Relaxed surfaces of Ag2SiZnSe4 (I-4)

Miller indices refer to the conventional cell with roughly a = 5.9 Å, c = 10.9 Å. A slab's termination, or an adsorbate's site, needn't be the most stable one. Unless it was free, the lattice is the bulk crystal's, which may come from another functional.

A (001) slab with Ag3Se4Si beyond the crystal's formula (Ag5Se8Si2Zn), relaxed in r2SCAN+rVV10:
16
Lattice="5.9547 0 0 0 5.9547 0 0 0 25.1074" pbc="T T F"
Se 4.438 1.028 8.518
Ag 0 2.977 8.466
Se 1.516 4.926 8.518
Ag 2.977 2.977 9.667
Si 0 0 9.856
Se 1.273 1.42 11.179
Se 4.682 4.534 11.179
Ag 2.977 0 12.554
Zn 0 2.977 12.554
Se 4.398 1.705 13.928
Se 1.557 4.25 13.928
Si 2.977 2.977 15.252
Ag 0 0 15.441
Se 1.949 1.461 16.59
Ag 0 2.977 16.642
Se 4.006 4.494 16.59

A (001) slab with Ag2Se8Si2 beyond the crystal's formula (Ag10Se24Si6Zn4, net moment 2 μB), relaxed in r2SCAN+rVV10:
44
Lattice="8.4213 0 0 0 8.4213 0 0 0 27.6938" pbc="T T F"
Se 0.599 1.712 7.106
Se 3.612 2.499 7.106
Se 3.293 6.244 7.368
Se 0.917 6.388 7.368
Si 3.65 4.248 8.527
Si 0.56 8.384 8.527
Ag 4.49 0.688 8.729
Ag 8.142 3.523 8.729
Se 5.779 4.432 9.514
Se 6.853 8.2 9.514
Se 2.214 0.061 10.073
Se 1.996 4.149 10.073
Ag 6.316 2.105 10.714
Zn 6.316 6.316 11.031
Zn 2.105 2.105 11.348
Ag 2.105 6.316 11.543
Se 4.257 1.964 12.485
Se 8.375 2.246 12.485
Se 8.188 6.013 12.618
Se 4.444 6.619 12.618
Si 4.264 0.13 13.847
Si 8.367 4.081 13.847
Ag 4.24 4.267 13.845
Ag 8.392 8.365 13.845
Se 2.327 0.056 15.088
Se 1.884 4.154 15.088
Se 6.096 0.236 15.199
Se 6.536 3.975 15.199
Zn 2.105 6.316 16.237
Ag 6.316 6.316 16.252
Zn 6.316 2.105 16.764
Ag 2.105 2.105 16.886
Se 0.116 6.226 17.607
Se 4.095 6.406 17.607
Se 8.251 1.584 18.201
Se 4.381 2.627 18.201
Ag 3.508 0.252 18.971
Ag 0.703 3.959 18.971
Si 4.216 4.764 19.169
Si 8.416 7.868 19.169
Se 6.244 5.126 20.274
Se 6.388 7.506 20.274
Se 2.499 4.812 20.623
Se 1.711 7.819 20.623

A (001) slab with AgSe4Zn beyond the crystal's formula (Ag5Se12Si2Zn3), relaxed in r2SCAN+rVV10:
22
Lattice="5.9547 0 0 0 5.9547 0 0 0 27.8748" pbc="T T F"
Se 0.801 0.885 7.342
Se 5.154 5.069 7.342
Ag 2.977 0 8.478
Zn 0 2.977 8.55
Se 4.348 1.745 9.945
Se 1.607 4.21 9.945
Ag 0 0 11.201
Si 2.977 2.977 11.273
Se 1.71 1.562 12.549
Se 4.245 4.392 12.549
Zn 2.977 0 13.937
Ag 0 2.977 13.937
Se 4.54 1.267 15.325
Se 1.415 4.688 15.325
Si 0 0 16.602
Ag 2.977 2.977 16.673
Se 1.232 1.371 17.93
Se 4.722 4.584 17.93
Zn 0 2.977 19.325
Ag 2.977 0 19.396
Se 3.863 2.177 20.532
Se 2.092 3.778 20.532

A (001) slab with AgSe8Si2Zn3 beyond the crystal's formula (Ag3Se12Si3Zn4), relaxed in r2SCAN+rVV10:
22
Lattice="5.9547 0 0 0 5.9547 0 0 0 30.4612" pbc="T T F"
Se 4.257 1.587 8.775
Se 1.698 4.368 8.775
Zn 0 2.977 9.458
Si 2.977 2.977 9.996
Se 1.648 1.526 11.175
Se 4.306 4.429 11.175
Zn 2.977 0 12.55
Ag 0 2.977 12.533
Se 4.543 1.26 13.944
Se 1.412 4.695 13.944
Si 0 0 15.231
Ag 2.977 2.977 15.231
Se 1.26 1.412 16.517
Se 4.695 4.543 16.517
Ag 2.977 0 17.928
Zn 0 2.977 17.911
Se 4.429 1.648 19.286
Se 1.526 4.306 19.286
Si 2.977 2.977 20.466
Zn 2.977 0 21.003
Se 1.587 1.698 21.686
Se 4.368 4.257 21.686

A (001) slab with AgSe8Si2Zn3 beyond the crystal's formula (Ag3Se12Si3Zn4), relaxed in r2SCAN+rVV10:
22
Lattice="5.9547 0 0 0 5.9547 0 0 0 30.4612" pbc="T T F"
Se 4.24 1.572 8.768
Se 1.715 4.383 8.768
Zn 0 2.977 9.353
Si 2.977 2.977 9.994
Se 1.622 1.548 11.168
Se 4.333 4.407 11.168
Zn 2.977 0 12.489
Ag 0 2.977 12.619
Se 4.523 1.242 13.947
Se 1.432 4.713 13.947
Si 0 0 15.231
Ag 2.977 2.977 15.231
Se 1.242 1.432 16.514
Se 4.713 4.523 16.514
Ag 2.977 0 17.842
Zn 0 2.977 17.973
Se 4.407 1.622 19.294
Se 1.548 4.333 19.294
Si 2.977 2.977 20.467
Zn 2.977 0 21.109
Se 1.572 1.715 21.693
Se 4.383 4.24 21.693

A (001) slab with AgSe6Si beyond the crystal's formula (Ag3Se10Si2Zn, net moment 1 μB), relaxed in r2SCAN+rVV10:
16
Lattice="5.9547 0 0 0 5.9547 0 0 0 27.8748" pbc="T T F"
Se 0.176 2.97 8.873
Se 4.444 1.572 9.974
Se 1.869 4.372 9.973
Si 3.152 2.97 11.26
Ag 0.161 5.928 11.334
Se 1.891 1.574 12.562
Se 4.407 4.348 12.589
Ag 0.189 2.961 13.958
Zn 3.152 5.95 13.955
Se 4.735 1.253 15.337
Se 1.558 4.696 15.336
Ag 3.131 2.962 16.576
Si 0.164 5.946 16.65
Se 1.56 1.278 17.943
Se 4.718 4.653 17.932
Se 0.161 2.972 19.041
